Relaxed crystal structures

AlB (R3m), relaxed in r2SCAN+rVV10:
{"group": "R3m", "cell": {"a": 2.995, "c": 17.105}, "sites": [["Al", "3a", 0, 0, 0], ["Al", "3a", 0, 0, 0.4617], ["B", "3a", 0, 0, 0.2233], ["B", "3a", 0, 0, 0.8768]]}

LiTaB3 (R-3m), relaxed in r2SCAN+rVV10:
{"group": "R-3m", "cell": {"a": 3.039, "c": 38.498}, "sites": [["Li", "6c", 0, 0, 0.1272], ["Ta", "6c", 0, 0, 0.0434], ["B", "6c", 0, 0, 0.3333], ["B", "6c", 0, 0, 0.4206], ["B", "6c", 0, 0, 0.246]]}

NaTaB3 (R-3m), relaxed in r2SCAN+rVV10:
{"group": "R-3m", "cell": {"a": 3.067, "c": 42.42}, "sites": [["Na", "6c", 0, 0, 0.1278], ["Ta", "6c", 0, 0, 0.0389], ["B", "6c", 0, 0, 0.3333], ["B", "6c", 0, 0, 0.4116], ["B", "6c", 0, 0, 0.2551]]}

Na5B6C2N4 (P-3), relaxed in r2SCAN+rVV10:
{"group": "P-3", "cell": {"a": 4.458, "c": 17.716}, "sites": [["Na", "1a", 0, 0, 0], ["Na", "2c", 0, 0, 0.2747], ["Na", "2d", "1/3", "2/3", 0.4282], ["C", "2c", 0, 0, 0.1371], ["N", "2d", "1/3", "2/3", 0.1349], ["N", "2d", "1/3", "2/3", 0.8652], ["B", "6g", 0.3402, 0, 0.1358]]}

K2B3C2N (C2), relaxed in r2SCAN+rVV10:
{"group": "C2", "cell": {"a": 7.948, "b": 4.571, "c": 9.506, "beta": 87.36}, "sites": [["K", "4c", 0.347, 0.333, 0.2625], ["N", "2a", 0, -0.0439, 0], ["B", "2a", 0, 0.6264, 0], ["B", "4c", 0.1622, 0.1183, 0.0035], ["C", "4c", 0.1672, 0.4569, -0.001]]}

K2B3C3 (P321), relaxed in r2SCAN+rVV10:
{"group": "P321", "cell": {"a": 4.667, "c": 9.583}, "sites": [["K", "2d", "1/3", "2/3", 0.262], ["B", "3e", 0.6679, 0, 0], ["C", "3e", 0.3338, 0, 0]]}

K2HgB3CN2 (C2), relaxed in r2SCAN+rVV10:
{"group": "C2", "cell": {"a": 7.724, "b": 4.461, "c": 10.08, "beta": 91.9}, "sites": [["K", "4c", 0.323, 0.337, 0.2592], ["Hg", "2b", 0, 0.3372, 0.5], ["C", "2a", 0, 0.0293, 0], ["B", "2a", 0, 0.6911, 0], ["B", "4c", 0.1683, 0.1991, -0.0013], ["N", "4c", 0.167, 0.5301, 0.0001]]}

KHgB2CN (Cm), relaxed in r2SCAN+rVV10:
{"group": "Cm", "cell": {"a": 9.104, "b": 5.119, "c": 9.47, "beta": 93.38}, "sites": [["K", "2a", 0.04, 0, 0.266], ["K", "2a", 0.0658, 0, 0.7208], ["Hg", "2a", 0.3867, 0, 0.4935], ["Hg", "2a", 0.7169, 0, 0.4936], ["B", "2a", 0.2323, 0, 0.0075], ["B", "2a", 0.7305, 0, -0.0178], ["B", "4b", 0.4739, 0.2478, -0.0077], ["C", "4b", 0.1415, 0.2501, -0.0043], ["N", "2a", 0.3925, 0, 0.0019], ["N", "2a", 0.8921, 0, -0.0173]]}

K2BaB3CN2 (C2), relaxed in r2SCAN+rVV10:
{"group": "C2", "cell": {"a": 7.74, "b": 4.468, "c": 13.097, "beta": 91.25}, "sites": [["K", "4c", 0.3184, 0.337, 0.2001], ["Ba", "2b", 0, 0.3271, 0.5], ["C", "2a", 0, 0.0329, 0], ["B", "2a", 0, 0.6946, 0], ["B", "4c", 0.1684, 0.2027, -0.0011], ["N", "4c", 0.167, 0.5337, 0.0001]]}

K2SrB3CN2 (C2), relaxed in r2SCAN+rVV10:
{"group": "C2", "cell": {"a": 7.726, "b": 4.462, "c": 12.949, "beta": 91.43}, "sites": [["K", "4c", 0.3195, 0.337, 0.2025], ["Sr", "2b", 0, 0.3341, 0.5], ["C", "2a", 0, 0.0309, 0], ["B", "2a", 0, 0.6928, 0], ["B", "4c", 0.1684, 0.2007, -0.001], ["N", "4c", 0.167, 0.5318, 0.0001]]}

Rb2SrB3CN2 (C2), relaxed in r2SCAN+rVV10:
{"group": "C2", "cell": {"a": 7.733, "b": 4.467, "c": 13.592, "beta": 92.22}, "sites": [["Rb", "4c", 0.3129, 0.337, 0.2042], ["Sr", "2b", 0, 0.3355, 0.5], ["C", "2a", 0, 0.0473, 0], ["B", "2a", 0, 0.709, 0], ["B", "4c", 0.1684, 0.2169, -0.0013], ["N", "4c", 0.1669, 0.5479, 0.0002]]}

Rb2SrB3CN2 (C2), relaxed in PBEsol:
{"group": "C2", "cell": {"a": 7.74, "b": 4.47, "c": 13.428, "beta": 91.61}, "sites": [["Rb", "4c", 0.3176, 0.337, 0.2054], ["Sr", "2b", 0, 0.3362, 0.5], ["C", "2a", 0, 0.0348, 0], ["B", "2a", 0, 0.6963, 0], ["B", "4c", 0.1687, 0.2046, -0.0009], ["N", "4c", 0.1669, 0.5355, 0.0001]]}

Cs2SrB3CN2 (C2), relaxed in r2SCAN+rVV10:
{"group": "C2", "cell": {"a": 7.746, "b": 4.469, "c": 14.187, "beta": 91.26}, "sites": [["Cs", "4c", 0.2922, 0.337, 0.2076], ["Sr", "2b", 0, 0.332, 0.5], ["C", "2a", 0, 0.0845, 0], ["B", "2a", 0, 0.7462, 0], ["B", "4c", 0.1686, 0.2538, -0.0018], ["N", "4c", 0.1669, 0.5848, 0.0007]]}

Rb2SrB3CN2 (C2), relaxed in r2SCAN+rVV10:
{"group": "C2", "cell": {"a": 7.749, "b": 4.46, "c": 27.324, "beta": 91.86}, "sites": [["Sr", "2a", 0, 0.0898, 0], ["Sr", "2b", 0, 0, 0.5], ["Rb", "4c", 0.3132, -0.0002, 0.1982], ["Rb", "4c", 0.6637, 0, 0.3566], ["C", "4c", 0.0109, 0.675, 0.0902], ["B", "4c", 0.0119, 0.3379, 0.0941], ["B", "4c", 0.1807, 0.8417, 0.0912], ["B", "4c", 0.8417, 0.8427, 0.0917], ["N", "4c", 0.1773, 0.1737, 0.0924], ["N", "4c", 0.8456, 0.1743, 0.0925]]}

Rb2SrB3CN2 (P1), relaxed in r2SCAN+rVV10:
{"group": "P1", "cell": {"a": 4.466, "b": 4.466, "c": 13.695, "alpha": 89.23, "beta": 90.49, "gamma": 119.97}, "sites": [["C", "1a", 0, 0, 0], ["N", "1a", 0.336, 0.6686, -0.0006], ["N", "1a", 0.6686, 0.3327, -0.0007], ["B", "1a", 0.3383, 0.0012, -0.0021], ["B", "1a", 0.0028, 0.339, -0.001], ["B", "1a", 0.6631, 0.6613, -0.002], ["Sr", "1a", 0.6634, -0.0144, 0.1874], ["Rb", "1a", 0.3327, 0.3108, 0.4703], ["Rb", "1a", 1.0044, 0.626, 0.7865]]}

Rb2SrB3CN2 (C2), relaxed in r2SCAN+rVV10:
{"group": "C2", "cell": {"a": 7.74, "b": 4.469, "c": 27.342, "beta": 89.76}, "sites": [["Sr", "4c", 0.3319, 0, 0.0618], ["Rb", "4c", 0.0027, 0.053, 0.2625], ["Rb", "4c", 0.3364, 0.0516, 0.42], ["C", "4c", 0.0005, 0.6649, 0.1559], ["B", "4c", 0.0019, 0.3274, 0.1563], ["B", "4c", 0.1696, 0.8329, 0.1569], ["B", "4c", 0.8321, 0.8353, 0.1568], ["N", "4c", 0.1684, 0.1643, 0.1561], ["N", "4c", 0.8348, 0.1664, 0.1561]]}
